Relaxed point defects in BTe3Mo (P-3m1)

Each is one defect in a periodic cell, named by the atoms that it adds and removes. Nearby atoms may have rearranged, and its site needn't be the most stable one. Unless it was free, the lattice is the bulk crystal's, which may come from another functional.

One interstitial Te atom (B18Mo18Te55, charge +1, atomic moments summing to 0.9 μB), loosely relaxed in r2SCAN+rVV10:
91
Lattice="10.6694 0 0 5.3347 9.24 0 0 0 21.6869" pbc="T T T"
B 0.003 0.005 0.834
B 3.558 0.006 0.838
B 7.118 0.005 0.837
B 1.782 3.081 0.838
B 5.337 3.083 0.848
B 8.894 3.082 0.836
B 3.562 6.165 0.838
B 7.114 6.165 0.836
B 10.672 6.164 0.829
Te 8.894 5.138 1.848
Te 3.559 2.056 1.867
Te 7.119 2.057 1.864
Te 10.674 2.057 1.858
Te 5.339 5.139 1.864
Te 12.452 5.138 1.85
Te 7.115 8.22 1.857
Te 10.673 8.218 1.851
Te 14.233 8.22 1.859
Te 10.661 4.215 5.388
Te 8.979 7.127 5.383
Te 12.347 7.125 5.366
Te 1.924 1.117 5.499
Te 8.74 1.141 5.477
Te 3.516 4.138 5.545
Te 7.165 4.138 5.528
Te 5.348 6.993 5.482
Te 5.345 0.976 5.555
Mo 3.622 2.094 7.325
Mo 7.041 2.116 7.324
Mo 10.675 2.455 7.325
Mo 5.344 5.023 7.324
Mo 9.002 5.199 7.322
Mo 12.328 5.191 7.32
Mo 7.471 8.017 7.324
Mo 13.832 7.99 7.316
Mo 10.661 8.071 7.32
Te 15.97 9.216 7.365
Te 5.346 0.972 9.09
Te 3.513 4.141 9.099
Te 7.167 4.14 9.122
Te 1.939 1.128 9.17
Te 8.731 1.164 9.194
Te 5.361 6.975 9.188
Te 10.665 4.22 9.256
Te 8.985 7.127 9.26
Te 12.346 7.126 9.271
Te 3.563 2.057 12.596
Te 7.114 2.059 12.597
Te 10.676 2.058 12.598
Te 5.339 5.133 12.597
Te 8.894 5.136 12.609
Te 12.454 5.135 12.604
Te 7.118 8.219 12.598
Te 10.674 8.218 12.604
Te 14.232 8.218 12.595
Mo 1.788 1.036 14.383
Mo 5.343 1.036 14.384
Mo 8.899 1.036 14.381
Mo 3.566 4.112 14.384
Mo 7.119 4.113 14.386
Mo 10.679 4.114 14.387
Mo 5.344 7.194 14.381
Mo 8.899 7.196 14.387
Mo 12.459 7.196 14.384
Te 3.562 2.057 16.175
Te 7.119 2.056 16.174
Te 10.674 2.055 16.173
Te 5.338 5.139 16.174
Te 8.894 5.137 16.176
Te 12.454 5.138 16.175
Te 7.116 8.218 16.173
Te 10.675 8.218 16.174
Te 14.233 8.219 16.171
Te 1.767 1.018 19.825
Te 5.324 1.02 19.832
Te 8.88 1.018 19.824
Te 3.547 4.098 19.832
Te 7.1 4.097 19.831
Te 10.659 4.096 19.827
Te 5.323 7.179 19.824
Te 8.878 7.18 19.826
Te 12.438 7.179 19.826
B 8.881 3.07 20.848
B 7.1 6.154 20.848
B 10.659 6.152 20.843
B 14.218 6.154 20.85
B 12.439 9.233 20.85
B 15.994 9.233 20.846
B 5.324 3.072 20.859
B 12.439 3.07 20.85
B 8.88 9.234 20.85

One interstitial Te atom (B18Mo18Te55, charge -1, atomic moments summing to 0.8 μB), loosely relaxed in r2SCAN+rVV10:
91
Lattice="10.6694 0 0 5.3347 9.24 0 0 0 21.6869" pbc="T T T"
B 0.007 0.005 0.832
B 3.564 0.004 0.832
B 7.119 0.004 0.83
B 1.785 3.085 0.832
B 5.341 3.084 0.841
B 8.899 3.085 0.831
B 3.563 6.165 0.83
B 7.121 6.165 0.831
B 10.676 6.165 0.821
Te 3.562 2.057 1.846
Te 7.122 2.057 1.846
Te 10.677 2.06 1.844
Te 5.342 5.14 1.845
Te 8.903 5.141 1.839
Te 12.452 5.141 1.838
Te 7.123 8.218 1.844
Te 10.678 8.214 1.84
Te 14.231 8.218 1.842
Te 7.119 4.103 5.146
Te 1.727 0.99 5.222
Te 5.279 0.97 5.174
Te 8.843 0.998 5.19
Te 3.478 4.079 5.171
Te 10.629 4.091 5.227
Te 8.864 7.149 5.232
Te 12.382 7.146 5.238
Te 5.29 7.155 5.192
Mo 7.019 2.062 6.901
Mo 5.297 5.038 6.9
Mo 3.54 2.04 6.955
Mo 10.6 2.038 6.99
Mo 8.855 5.103 7.022
Mo 12.397 5.092 7.029
Mo 7.07 8.152 6.99
Mo 10.616 8.186 7.029
Mo 14.169 8.174 6.98
Te 1.764 1.015 8.718
Te 8.752 1.044 8.702
Te 5.284 7.049 8.701
Te 5.304 1.03 8.778
Te 3.546 4.075 8.776
Te 7.05 4.069 8.762
Te 10.625 4.065 8.825
Te 8.837 7.164 8.826
Te 12.419 7.165 8.817
Te 5.335 9.239 10.841
Te 3.586 2.073 12.868
Te 7.166 2.073 12.858
Te 5.378 5.173 12.858
Te 8.952 5.168 12.922
Te 12.456 5.162 12.908
Te 10.699 8.207 12.906
Te 10.72 2.188 12.983
Te 7.25 8.194 12.983
Te 14.239 8.223 12.965
Mo 1.834 1.064 14.704
Mo 5.387 1.051 14.655
Mo 8.933 1.086 14.694
Mo 3.606 4.145 14.655
Mo 7.147 4.134 14.662
Mo 5.402 7.199 14.694
Mo 12.463 7.197 14.73
Mo 10.706 4.199 14.784
Mo 8.983 7.175 14.783
Te 3.621 2.091 16.447
Te 7.139 2.086 16.452
Te 10.714 2.081 16.492
Te 5.374 5.145 16.457
Te 8.885 5.134 16.537
Te 12.525 5.158 16.513
Te 7.159 8.239 16.492
Te 14.276 8.248 16.461
Te 10.724 8.267 16.51
Te 1.773 1.019 19.842
Te 5.326 1.023 19.845
Te 8.881 1.019 19.841
Te 3.552 4.095 19.846
Te 7.101 4.096 19.846
Te 10.663 4.097 19.839
Te 5.328 7.176 19.84
Te 8.883 7.18 19.838
Te 12.442 7.179 19.838
B 10.663 6.153 20.844
B 1.773 3.072 20.854
B 5.328 3.072 20.864
B 8.883 3.072 20.853
B 3.551 6.152 20.852
B 7.106 6.151 20.853
B 8.885 9.232 20.854
B 12.44 9.232 20.853
B 15.997 9.232 20.852

Mo in place of one B atom (B17Mo19Te54, charge +1), loosely relaxed in r2SCAN+rVV10:
90
Lattice="10.6694 0 0 5.3347 9.24 0 0 0 21.6869" pbc="T T T"
Mo 5.354 7.157 0.203
B 14.13 6.296 0.546
B 7.121 0.034 0.785
B 1.786 3.045 0.833
B 10.718 6.199 0.813
B 3.567 0.014 0.897
B 5.335 3.127 0.908
B 8.946 3.071 0.861
B 7.162 6.173 1.105
Te 12.573 5.199 1.737
Te 14.197 8.302 1.838
Te 3.561 2.074 1.905
Te 7.128 2.067 1.86
Te 9.006 5.115 1.855
Te 10.713 8.232 1.876
Te 10.699 2.152 1.989
Te 7.166 8.272 2.006
Te 5.471 5.069 2.159
Te 1.79 1.047 5.529
Te 5.342 1.039 5.522
Te 8.907 1.04 5.518
Te 3.559 4.119 5.531
Te 7.137 4.12 5.53
Te 10.685 4.138 5.533
Te 5.345 7.205 5.523
Te 8.906 7.202 5.523
Te 12.458 7.2 5.525
Mo 3.564 2.064 7.313
Mo 7.12 2.059 7.304
Mo 10.674 2.071 7.305
Mo 5.341 5.142 7.304
Mo 8.901 5.15 7.316
Mo 12.455 5.148 7.32
Mo 7.12 8.224 7.308
Mo 10.675 8.225 7.308
Mo 14.231 8.224 7.307
Te 1.785 1.043 9.097
Te 5.346 1.042 9.099
Te 8.904 1.042 9.095
Te 3.571 4.123 9.104
Te 7.122 4.12 9.096
Te 10.679 4.122 9.105
Te 5.344 7.199 9.095
Te 8.902 7.207 9.104
Te 12.458 7.209 9.104
Te 3.536 2.045 12.601
Te 7.094 2.045 12.606
Te 10.645 2.052 12.606
Te 5.314 5.124 12.604
Te 8.873 5.125 12.604
Te 12.419 5.128 12.604
Te 7.088 8.205 12.606
Te 10.647 8.209 12.609
Te 14.203 8.209 12.612
Mo 1.759 1.03 14.388
Mo 5.318 1.029 14.399
Mo 8.876 1.033 14.398
Mo 3.532 4.101 14.387
Mo 7.104 4.102 14.392
Mo 10.65 4.106 14.401
Mo 5.318 7.182 14.397
Mo 8.875 7.18 14.393
Mo 12.425 7.184 14.398
Te 3.528 2.047 16.175
Te 10.65 2.048 16.184
Te 7.092 2.053 16.185
Te 5.311 5.107 16.156
Te 8.868 5.13 16.189
Te 12.427 5.125 16.181
Te 7.103 8.218 16.162
Te 10.638 8.21 16.179
Te 14.196 8.213 16.163
Te 5.247 7.126 19.244
Te 12.362 7.239 19.695
Te 8.883 1.016 19.816
Te 5.289 1.073 19.85
Te 3.534 4.047 19.773
Te 10.668 4.09 19.821
Te 1.742 0.964 19.874
Te 7.122 4.129 19.923
Te 8.854 7.177 19.929
B 14.204 6.212 20.515
B 5.286 9.049 20.694
B 7.075 0.019 20.801
B 12.423 3.05 20.849
B 10.696 6.152 20.823
B 3.549 0.012 20.91
B 8.925 3.044 20.876
B 5.315 3.126 20.914
B 7.241 6.095 21.039

Mo in place of one B atom (B17Mo19Te54, charge -1), loosely relaxed in r2SCAN+rVV10:
90
Lattice="10.6694 0 0 5.3347 9.24 0 0 0 21.6869" pbc="T T T"
Mo 5.25 7.161 0.164
B 7.151 6.391 0.594
B 3.543 0.028 0.846
B 8.886 3.117 0.847
B 10.606 6.191 0.844
B 7.118 0.016 0.898
B 5.326 3.13 0.928
B 12.4 3.082 0.89
B 14.131 6.159 1.134
Te 8.71 5.222 1.701
Te 3.535 2.066 1.877
Te 7.113 2.086 1.902
Te 12.286 5.084 1.926
Te 10.649 8.242 1.876
Te 7.172 8.319 1.919
Te 10.602 2.178 1.982
Te 14.176 8.27 1.998
Te 5.198 5.078 2.134
Te 1.764 1.038 5.518
Te 5.326 1.032 5.522
Te 8.881 1.035 5.522
Te 3.532 4.113 5.531
Te 7.11 4.113 5.528
Te 10.648 4.129 5.533
Te 5.327 7.196 5.518
Te 8.885 7.188 5.519
Te 12.435 7.188 5.523
Mo 3.543 2.053 7.309
Mo 7.098 2.056 7.311
Mo 10.653 2.064 7.307
Mo 5.32 5.138 7.306
Mo 8.876 5.141 7.328
Mo 12.427 5.138 7.323
Mo 7.102 8.216 7.306
Mo 10.656 8.216 7.312
Mo 14.214 8.216 7.308
Te 1.768 1.034 9.09
Te 5.325 1.033 9.096
Te 8.884 1.033 9.092
Te 3.55 4.112 9.094
Te 7.098 4.111 9.1
Te 10.659 4.113 9.109
Te 5.328 7.192 9.09
Te 8.882 7.201 9.1
Te 12.441 7.198 9.098
Te 3.6 2.046 12.58
Te 7.15 2.04 12.573
Te 10.71 2.049 12.578
Te 5.376 5.124 12.584
Te 8.936 5.122 12.581
Te 12.485 5.122 12.581
Te 7.157 8.205 12.582
Te 10.718 8.208 12.578
Te 14.27 8.203 12.586
Mo 1.822 1.031 14.363
Mo 5.381 1.022 14.372
Mo 8.933 1.031 14.363
Mo 3.593 4.103 14.367
Mo 7.16 4.091 14.362
Mo 10.715 4.1 14.375
Mo 5.385 7.181 14.377
Mo 8.95 7.182 14.361
Mo 12.489 7.176 14.366
Te 5.376 5.103 16.141
Te 7.183 8.217 16.128
Te 14.251 8.217 16.142
Te 7.151 2.044 16.16
Te 10.705 2.042 16.165
Te 3.593 2.051 16.165
Te 8.926 5.126 16.156
Te 12.484 5.127 16.168
Te 10.718 8.205 16.162
Te 5.475 7.222 19.167
Te 8.887 0.995 19.844
Te 7.096 4.073 19.79
Te 8.953 7.233 19.757
Te 1.759 1.03 19.872
Te 5.348 1.052 19.891
Te 10.662 4.101 19.852
Te 3.534 4.114 19.965
Te 12.511 7.148 19.969
B 7.056 6.239 20.532
B 5.342 9.04 20.67
B 3.566 0.024 20.858
B 7.115 -0.001 20.91
B 5.334 3.109 20.934
B 8.884 3.067 20.861
B 12.409 3.05 20.912
B 10.647 6.168 20.859
B 14.144 6.032 21.11

Mo in place of one Te atom (B18Mo19Te53, charge +2), loosely relaxed in r2SCAN+rVV10:
90
Lattice="10.6694 0 0 5.3347 9.24 0 0 0 21.6869" pbc="T T T"
B 0.007 0.004 0.82
B 3.567 0.005 0.818
B 7.118 0.004 0.818
B 1.788 3.087 0.82
B 5.343 3.086 0.814
B 8.897 3.086 0.82
B 3.565 6.166 0.814
B 7.121 6.166 0.815
B 10.678 6.169 0.818
Te 3.566 2.06 1.84
Te 7.119 2.059 1.84
Te 10.677 2.059 1.842
Te 5.343 5.139 1.837
Te 8.898 5.141 1.84
Te 12.456 5.141 1.84
Te 7.122 8.218 1.84
Te 10.677 8.219 1.844
Te 14.233 8.218 1.84
Te 1.784 1.03 5.574
Te 5.338 1.032 5.587
Te 8.89 1.029 5.575
Te 3.556 4.108 5.581
Te 7.111 4.108 5.581
Te 10.671 4.119 5.571
Te 5.334 7.192 5.582
Te 8.89 7.193 5.589
Te 12.452 7.195 5.587
Mo 3.551 2.055 7.381
Mo 7.115 2.056 7.382
Mo 10.668 2.059 7.351
Mo 5.33 5.135 7.376
Mo 8.886 5.127 7.376
Mo 12.444 5.133 7.378
Mo 7.101 8.219 7.378
Mo 10.669 8.217 7.382
Mo 14.228 8.22 7.382
Te 1.756 1.048 9.154
Te 5.336 1.037 9.161
Te 8.922 1.05 9.157
Te 3.557 4.111 9.152
Te 7.113 4.114 9.157
Te 10.672 4.089 9.156
Te 5.337 7.192 9.156
Te 8.891 7.191 9.153
Te 12.454 7.191 9.159
Te 3.514 2.052 12.537
Te 7.165 2.062 12.547
Te 5.327 5.116 12.49
Te 8.898 5.072 12.527
Te 12.435 5.08 12.536
Te 7.07 8.234 12.526
Te 10.675 8.206 12.5
Te 14.269 8.24 12.546
Mo 10.648 2.018 12.671
Mo 5.34 0.997 14.312
Mo 1.624 1.095 14.286
Mo 9.039 1.101 14.318
Mo 10.664 3.914 14.284
Mo 3.597 4.121 14.316
Mo 7.072 4.134 14.319
Mo 5.344 7.119 14.316
Mo 8.922 7.194 14.302
Mo 12.431 7.193 14.312
Te 3.542 2.05 16.075
Te 7.112 2.065 16.09
Te 5.328 5.118 16.148
Te 8.879 5.121 16.079
Te 12.445 5.106 16.077
Te 7.103 8.183 16.081
Te 10.668 8.204 16.101
Te 14.243 8.184 16.087
Te 10.67 2.043 16.292
Te 1.773 1.02 19.811
Te 5.329 1.021 19.802
Te 8.883 1.02 19.81
Te 3.547 4.099 19.804
Te 7.108 4.101 19.804
Te 10.663 4.103 19.81
Te 5.329 7.182 19.804
Te 8.885 7.181 19.803
Te 12.442 7.181 19.802
B 5.327 3.074 20.821
B 8.885 3.074 20.83
B 12.439 3.073 20.831
B 7.106 6.155 20.823
B 10.662 6.156 20.828
B 14.218 6.154 20.822
B 8.886 9.233 20.828
B 12.44 9.233 20.827
B 15.997 9.234 20.83

Mo in place of one Te atom (B18Mo19Te53, charge -2), loosely relaxed in r2SCAN+rVV10:
90
Lattice="10.6694 0 0 5.3347 9.24 0 0 0 21.6869" pbc="T T T"
B 3.539 0.049 0.948
B 7.076 0.007 0.946
B 9.078 2.889 0.922
B 10.686 6.162 0.944
B 10.569 0.311 0.957
B 12.205 2.986 1.003
B 5.336 3.08 0.959
B 7.099 6.175 0.961
B 14.214 6.209 0.962
Te 10.634 8.22 1.937
Te 3.546 2.083 1.973
Te 7.115 2.05 1.957
Te 8.963 5.058 1.95
Te 5.332 5.154 1.958
Te 12.45 5.157 1.972
Te 7.072 8.329 1.955
Te 14.202 8.268 1.963
Mo 10.685 2.137 2.096
Te 1.751 1.035 5.408
Te 5.337 1.017 5.415
Te 8.933 1.041 5.387
Te 10.675 4.047 5.385
Te 3.566 4.097 5.428
Te 7.106 4.091 5.413
Te 5.33 7.174 5.412
Te 8.891 7.17 5.425
Te 12.451 7.179 5.417
Mo 3.56 2.032 7.205
Mo 7.108 2.037 7.197
Mo 10.681 2.049 7.23
Mo 5.339 5.127 7.207
Mo 8.897 5.09 7.189
Mo 12.438 5.118 7.199
Mo 7.091 8.208 7.196
Mo 10.674 8.206 7.201
Mo 14.228 8.201 7.198
Te 1.789 1.011 9.001
Te 5.343 1.017 8.995
Te 8.894 1.017 8.994
Te 3.559 4.096 8.985
Te 7.121 4.094 8.991
Te 10.673 4.102 9.002
Te 5.334 7.179 8.996
Te 8.889 7.17 8.968
Te 12.455 7.178 8.988
Te 3.563 2.053 12.566
Te 7.119 2.055 12.564
Te 10.674 2.051 12.561
Te 5.342 5.134 12.561
Te 8.9 5.133 12.57
Te 12.454 5.134 12.566
Te 7.12 8.215 12.568
Te 10.675 8.213 12.562
Te 14.232 8.212 12.564
Mo 1.782 1.038 14.363
Mo 5.35 1.027 14.362
Mo 8.906 1.033 14.363
Mo 3.574 4.114 14.36
Mo 7.123 4.113 14.361
Mo 10.684 4.099 14.363
Mo 5.348 7.189 14.362
Mo 8.911 7.197 14.363
Mo 12.457 7.197 14.362
Te 3.566 2.057 16.156
Te 7.122 2.058 16.16
Te 10.674 2.052 16.166
Te 5.344 5.135 16.162
Te 8.903 5.135 16.156
Te 12.459 5.135 16.156
Te 7.123 8.219 16.158
Te 10.68 8.217 16.164
Te 14.237 8.213 16.159
Te 5.302 1.044 19.931
Te 8.846 1.023 19.887
Te 1.743 1.052 19.933
Te 10.649 4.108 19.918
Te 8.874 7.202 19.948
Te 12.429 7.19 19.929
Te 3.523 4.117 19.968
Te 7.095 4.12 19.955
Te 5.319 7.213 19.971
B 8.893 3.057 20.943
B 3.521 0.028 20.961
B 7.08 0.007 20.954
B 10.626 0.062 20.973
B 5.314 3.099 20.969
B 12.388 3.079 21.007
B 7.104 6.175 20.981
B 10.657 6.155 20.956
B 14.214 6.175 20.974

Mo in place of one Te atom (B18Mo19Te53, charge +1, atomic moments summing to 0.8 μB), loosely relaxed in r2SCAN+rVV10:
90
Lattice="10.6694 0 0 5.3347 9.24 0 0 0 21.6869" pbc="T T T"
B 0.011 0.009 0.821
B 3.567 0.009 0.824
B 7.124 0.009 0.823
B 1.789 3.089 0.822
B 5.346 3.089 0.824
B 8.902 3.089 0.821
B 3.567 6.169 0.824
B 7.124 6.169 0.824
B 10.681 6.168 0.824
Te 3.568 2.063 1.846
Te 7.125 2.063 1.845
Te 10.681 2.062 1.844
Te 5.346 5.142 1.846
Te 8.903 5.141 1.845
Te 12.459 5.142 1.846
Te 7.123 8.222 1.845
Te 10.681 8.222 1.846
Te 14.238 8.223 1.846
Te 1.775 1.015 5.504
Te 5.329 1.017 5.51
Te 8.882 1.015 5.506
Te 3.549 4.095 5.51
Te 7.106 4.096 5.51
Te 10.662 4.1 5.504
Te 5.327 7.177 5.511
Te 8.884 7.176 5.512
Te 12.442 7.176 5.511
Mo 3.544 2.038 7.301
Mo 7.105 2.04 7.303
Mo 10.659 2.04 7.286
Mo 5.324 5.12 7.3
Mo 8.882 5.116 7.301
Mo 12.435 5.117 7.301
Mo 7.099 8.203 7.301
Mo 10.66 8.2 7.301
Mo 14.217 8.202 7.303
Te 1.761 1.026 9.087
Te 5.329 1.018 9.086
Te 8.897 1.026 9.088
Te 3.55 4.097 9.085
Te 7.106 4.099 9.086
Te 10.663 4.083 9.086
Te 5.328 7.176 9.086
Te 8.884 7.177 9.084
Te 12.441 7.177 9.085
Te 3.525 2.053 12.539
Te 7.142 2.051 12.533
Te 8.911 5.089 12.526
Te 12.431 5.096 12.535
Te 14.237 8.238 12.531
Te 7.09 8.25 12.527
Te 5.335 5.131 12.624
Te 10.662 8.208 12.606
Mo 10.683 2.06 13.068
Mo 1.865 0.978 14.404
Mo 8.823 0.986 14.386
Mo 5.338 1.084 14.358
Mo 3.496 4.073 14.361
Mo 7.189 4.069 14.356
Mo 10.67 4.208 14.406
Mo 8.836 7.152 14.358
Mo 12.497 7.156 14.356
Mo 5.339 7.273 14.353
Te 10.672 2.053 16.124
Te 5.339 5.137 16.081
Te 10.665 8.209 16.094
Te 3.579 2.07 16.214
Te 7.099 2.063 16.205
Te 8.862 5.149 16.22
Te 12.475 5.144 16.216
Te 7.115 8.178 16.213
Te 14.226 8.19 16.202
Te 1.776 1.024 19.812
Te 5.332 1.022 19.814
Te 8.888 1.023 19.811
Te 3.555 4.104 19.815
Te 7.109 4.105 19.814
Te 10.667 4.104 19.812
Te 5.331 7.181 19.814
Te 8.889 7.184 19.815
Te 12.444 7.184 19.814
B 1.776 3.077 20.834
B 5.332 3.076 20.836
B 8.888 3.077 20.833
B 7.111 6.157 20.836
B 10.667 6.156 20.836
B 14.222 6.157 20.837
B 5.332 9.237 20.833
B 8.888 9.237 20.836
B 12.445 9.237 20.836

Mo in place of one Te atom (B18Mo19Te53, charge -1, atomic moments summing to 0.8 μB), loosely relaxed in r2SCAN+rVV10:
90
Lattice="10.6694 0 0 5.3347 9.24 0 0 0 21.6869" pbc="T T T"
B 3.537 0.023 0.925
B 7.084 0.011 0.921
B 10.604 0.21 0.939
B 9.011 2.95 0.938
B 5.336 3.085 0.927
B 7.099 6.175 0.928
B 10.659 6.165 0.924
B 14.213 6.199 0.925
B 12.344 3.042 0.956
Te 3.544 2.062 1.947
Te 7.122 2.051 1.937
Te 8.901 5.107 1.919
Te 12.43 5.147 1.939
Te 5.325 5.153 1.927
Te 10.643 8.221 1.917
Te 7.076 8.269 1.916
Te 14.215 8.273 1.924
Mo 10.716 2.127 2.023
Te 1.759 1.031 5.418
Te 5.337 1.016 5.443
Te 8.916 1.034 5.423
Te 3.56 4.1 5.441
Te 7.112 4.1 5.439
Te 10.67 4.071 5.415
Te 5.334 7.18 5.439
Te 8.892 7.181 5.443
Te 12.447 7.182 5.442
Mo 3.55 2.039 7.229
Mo 7.114 2.042 7.227
Mo 10.671 2.046 7.247
Mo 5.332 5.124 7.234
Mo 8.895 5.117 7.227
Mo 12.44 5.12 7.227
Mo 7.107 8.21 7.229
Mo 10.667 8.202 7.238
Mo 14.224 8.207 7.227
Te 1.783 1.02 9.032
Te 5.337 1.024 9.021
Te 8.892 1.02 9.024
Te 3.556 4.099 9.019
Te 7.117 4.101 9.019
Te 10.672 4.103 9.031
Te 5.336 7.182 9.02
Te 8.888 7.178 9.019
Te 12.453 7.178 9.02
Te 3.566 2.056 12.579
Te 7.124 2.057 12.58
Te 10.68 2.057 12.58
Te 5.345 5.135 12.579
Te 8.901 5.136 12.58
Te 12.457 5.136 12.58
Te 7.123 8.216 12.58
Te 10.679 8.215 12.579
Te 14.236 8.217 12.58
Mo 1.792 1.035 14.371
Mo 5.349 1.034 14.37
Mo 8.907 1.035 14.371
Mo 3.571 4.114 14.37
Mo 7.126 4.114 14.37
Mo 10.684 4.113 14.372
Mo 5.349 7.192 14.37
Mo 8.904 7.193 14.371
Mo 12.462 7.194 14.37
Te 3.568 2.057 16.164
Te 7.123 2.058 16.164
Te 10.679 2.057 16.164
Te 5.344 5.136 16.164
Te 8.9 5.137 16.164
Te 12.458 5.139 16.163
Te 7.122 8.216 16.164
Te 10.68 8.218 16.162
Te 14.237 8.216 16.163
Te 1.744 1.039 19.91
Te 5.3 1.033 19.908
Te 8.851 1.025 19.881
Te 3.532 4.117 19.91
Te 7.096 4.113 19.926
Te 10.645 4.099 19.913
Te 5.312 7.203 19.925
Te 8.861 7.191 19.92
Te 12.415 7.188 19.907
B 3.52 0.012 20.937
B 7.08 0.004 20.931
B 5.311 3.092 20.938
B 7.086 6.166 20.948
B 10.642 6.153 20.936
B 14.205 6.17 20.937
B 10.631 0.039 20.951
B 8.88 3.058 20.95
B 12.421 3.082 20.959

B in place of one Mo atom (B19Mo17Te54, charge +1), loosely relaxed in r2SCAN+rVV10:
90
Lattice="10.6694 0 0 5.3347 9.24 0 0 0 21.6869" pbc="T T T"
B 3.556 0.007 0.837
B 7.114 0.004 0.832
B 10.668 0.004 0.834
B 5.325 3.082 0.825
B 8.889 3.086 0.834
B 12.445 3.083 0.836
B 7.109 6.164 0.836
B 10.67 6.164 0.837
B 14.22 6.156 0.824
Te 7.104 2.064 1.845
Te 5.327 5.133 1.849
Te 14.227 8.205 1.844
Te 3.552 2.06 1.861
Te 10.665 2.057 1.86
Te 8.889 5.139 1.856
Te 12.446 5.134 1.861
Te 7.111 8.22 1.856
Te 10.672 8.22 1.856
Te 8.732 0.932 5.311
Te 7.067 4.144 5.53
Te 5.338 7.129 5.532
Te 8.899 7.202 5.495
Te 5.254 1.015 5.56
Te 12.394 7.127 5.562
Te 1.695 0.962 5.723
Te 3.478 4.064 5.727
Te 10.567 4.073 5.719
B 10.429 1.919 6.394
Mo 7.065 2.128 7.266
Mo 14.268 8.138 7.265
Mo 5.373 5.157 7.403
Mo 8.719 5.299 7.404
Mo 7.158 7.992 7.406
Mo 10.648 8.209 7.377
Mo 3.601 1.963 7.485
Mo 12.388 5.212 7.483
Te 9.484 1.375 8.447
Te 1.891 0.881 9.217
Te 5.48 1.028 9.16
Te 3.539 4.102 9.187
Te 7.127 4.068 9.179
Te 10.594 4.292 9.215
Te 5.301 7.22 9.184
Te 12.515 7.314 9.154
Te 8.927 7.217 9.292
Te 7.13 2.049 12.567
Te 3.559 2.052 12.566
Te 10.665 2.051 12.559
Te 5.333 5.132 12.575
Te 8.888 5.13 12.585
Te 12.447 5.137 12.567
Te 7.109 8.212 12.584
Te 10.675 8.216 12.579
Te 14.231 8.23 12.567
Mo 1.782 1.035 14.347
Mo 5.346 1.036 14.349
Mo 3.56 4.11 14.348
Mo 10.677 4.107 14.348
Mo 12.46 7.194 14.349
Mo 8.906 1.037 14.362
Mo 7.115 4.107 14.355
Mo 5.335 7.191 14.355
Mo 8.896 7.192 14.354
Te 3.559 2.055 16.135
Te 7.116 2.054 16.146
Te 10.678 2.059 16.148
Te 5.333 5.133 16.141
Te 8.892 5.133 16.138
Te 12.449 5.136 16.135
Te 7.114 8.217 16.139
Te 10.672 8.217 16.138
Te 14.227 8.217 16.146
Te 1.763 1.017 19.825
Te 5.318 1.015 19.821
Te 8.876 1.019 19.822
Te 3.535 4.094 19.815
Te 7.096 4.099 19.822
Te 10.652 4.099 19.825
Te 5.318 7.177 19.822
Te 8.874 7.178 19.828
Te 12.429 7.178 19.821
B 5.314 3.071 20.837
B 8.875 3.073 20.845
B 12.43 3.07 20.847
B 14.207 6.147 20.836
B 7.095 6.151 20.847
B 10.654 6.152 20.849
B 8.876 9.232 20.849
B 12.433 9.232 20.844
B 15.988 9.232 20.844

B in place of one Mo atom (B19Mo17Te54, charge -1), relaxed in r2SCAN+rVV10:
90
Lattice="10.6694 0 0 5.3347 9.24 0 0 0 21.6869" pbc="T T T"
B 3.55 0 0.848
B 7.106 0 0.842
B 5.32 3.079 0.829
B 8.885 3.082 0.845
B 12.442 3.08 0.841
B 7.105 6.159 0.847
B 10.664 6.16 0.848
B 14.214 6.154 0.828
B 15.999 9.238 0.846
Te 3.549 2.055 1.873
Te 7.097 2.061 1.858
Te 10.666 2.054 1.873
Te 5.319 5.129 1.861
Te 8.885 5.134 1.878
Te 12.443 5.131 1.873
Te 7.108 8.213 1.878
Te 10.666 8.215 1.875
Te 14.22 8.201 1.858
Te 8.763 0.953 5.302
Te 5.289 1.018 5.545
Te 7.038 4.16 5.536
Te 5.337 7.099 5.53
Te 12.411 7.159 5.549
Te 8.895 7.194 5.556
Te 1.7 0.967 5.69
Te 3.423 4.038 5.693
Te 10.576 4.079 5.684
B 10.468 1.945 6.364
Mo 7.094 2.13 7.266
Mo 14.285 8.164 7.266
Mo 5.27 5.101 7.381
Mo 8.769 5.192 7.372
Mo 7.094 8.077 7.372
Mo 10.681 8.229 7.374
Mo 3.601 1.947 7.455
Mo 12.367 5.228 7.453
Te 9.543 1.41 8.371
Te 12.527 7.322 9.15
Te 1.882 0.893 9.198
Te 5.491 1.038 9.155
Te 3.484 4.076 9.175
Te 7.084 4.094 9.155
Te 10.607 4.271 9.202
Te 5.302 7.171 9.159
Te 8.9 7.201 9.203
Te 3.567 2.053 12.563
Te 7.142 2.057 12.575
Te 10.672 2.056 12.567
Te 5.339 5.137 12.567
Te 8.895 5.138 12.571
Te 12.452 5.144 12.563
Te 7.118 8.216 12.569
Te 10.685 8.223 12.569
Te 14.242 8.238 12.575
Mo 1.79 1.036 14.358
Mo 5.354 1.04 14.361
Mo 8.912 1.041 14.383
Mo 3.564 4.113 14.356
Mo 7.124 4.115 14.364
Mo 10.681 4.116 14.359
Mo 5.346 7.196 14.364
Mo 8.905 7.198 14.359
Mo 12.466 7.201 14.361
Te 3.564 2.057 16.145
Te 5.336 5.135 16.148
Te 8.9 5.142 16.148
Te 12.456 5.14 16.145
Te 7.123 8.219 16.148
Te 10.681 8.221 16.147
Te 7.122 2.063 16.158
Te 10.689 2.065 16.158
Te 14.237 8.218 16.158
Te 1.758 1.013 19.831
Te 5.313 1.012 19.826
Te 8.872 1.015 19.831
Te 3.531 4.092 19.813
Te 7.093 4.096 19.829
Te 10.648 4.096 19.831
Te 5.316 7.174 19.829
Te 8.87 7.174 19.835
Te 12.424 7.175 19.826
B 5.309 3.069 20.844
B 14.203 6.143 20.843
B 8.872 3.07 20.858
B 12.428 3.069 20.854
B 7.092 6.148 20.861
B 10.65 6.148 20.861
B 8.871 9.228 20.862
B 12.427 9.228 20.855
B 15.985 9.227 20.859
